Relaxed crystal structures

Ga3AlSb4 (I-42m), relaxed in r2SCAN+rVV10:
{"group": "I-42m", "cell": {"a": 6.119, "c": 12.232}, "sites": [["Al", "2a", 0, 0, 0], ["Ga", "2b", 0, 0, 0.5], ["Ga", "4d", 0, 0.5, 0.25], ["Sb", "8i", 0.2512, 0.2512, 0.1253]]}

LiGaAs4 (F222), relaxed in r2SCAN+rVV10:
{"group": "F222", "cell": {"a": 10.477, "b": 11.278, "c": 4.484}, "sites": [["Ga", "4a", 0, 0, 0], ["Li", "4d", 0.25, 0.25, 0.75], ["As", "16k", 0.1472, 0.0972, 0.3706]]}

LiGaSb4 (F222), relaxed in r2SCAN+rVV10:
{"group": "F222", "cell": {"a": 11.602, "b": 12.13, "c": 4.882}, "sites": [["Ga", "4a", 0, 0, 0], ["Li", "4d", 0.25, 0.25, 0.75], ["Sb", "16k", 0.1386, 0.1054, 0.367]]}

NaGaSb4 (F222), relaxed in r2SCAN+rVV10:
{"group": "F222", "cell": {"a": 11.598, "b": 12.936, "c": 5.086}, "sites": [["Ga", "4a", 0, 0, 0], ["Na", "4d", 0.25, 0.25, 0.75], ["Sb", "16k", 0.1377, 0.0959, 0.357]]}

NaGaAs4 (Pnma), relaxed in r2SCAN+rVV10:
{"group": "Pnma", "cell": {"a": 9.417, "b": 3.725, "c": 15.877}, "sites": [["Na", "4c", 0.1756, 0.25, 0.0627], ["Ga", "4c", 0.3149, 0.25, 0.8672], ["As", "4c", 0.0355, 0.25, 0.5479], ["As", "4c", 0.3399, 0.25, 0.4036], ["As", "4c", 0.3801, 0.25, 0.7167], ["As", "4c", 0.4467, 0.25, 0.263]]}

NaGaSb4 (C2), relaxed in r2SCAN+rVV10:
{"group": "C2", "cell": {"a": 11.522, "b": 4.997, "c": 6.843, "beta": 114.13}, "sites": [["Ga", "2a", 0, 0, 0], ["Na", "2b", 0, 0.1406, 0.5], ["Sb", "4c", 0.1943, 0.3508, 0.2302], ["Sb", "4c", 0.9018, 0.6185, 0.1749]]}

NaGaSb4 (Pc), relaxed in r2SCAN+rVV10:
{"group": "Pc", "cell": {"a": 6.237, "b": 6.138, "c": 9.951, "beta": 71.13}, "sites": [["Ga", "2a", 0.253, 0.7744, 0.134], ["Na", "2a", 0.9026, 0.6709, 0.741], ["Sb", "2a", 0.5005, 0.1054, 0.177], ["Sb", "2a", 0.0808, 0.3414, 0.9116], ["Sb", "2a", 0.9419, 0.9132, 1.0059], ["Sb", "2a", 0.4879, 0.4336, -0.0281]]}

LiGaAs4 (P21/c), relaxed in r2SCAN+rVV10:
{"group": "P2_1/c", "cell": {"a": 9.677, "b": 7.584, "c": 8.024, "beta": 101.97}, "sites": [["Ga", "4e", 0.081, 0.7507, 0.395], ["Li", "4e", 0.4002, 0.1198, 0.2248], ["As", "4e", 0.3652, 0.4562, 0.2152], ["As", "4e", 0.2385, 0.4953, 0.44], ["As", "4e", 0.2365, 0.0077, 0.4271], ["As", "4e", 0.0683, 0.253, 0.3921]]}

MgGa2GeSb4 (I-4), relaxed in r2SCAN+rVV10:
{"group": "I-4", "cell": {"a": 6.202, "c": 12.379}, "sites": [["Ga", "2a", 0, 0, 0], ["Ge", "2b", 0, 0, 0.5], ["Ga", "2c", 0, 0.5, 0.25], ["Mg", "2d", 0, 0.5, 0.75], ["Sb", "8g", 0.2431, 0.2586, 0.1237]]}
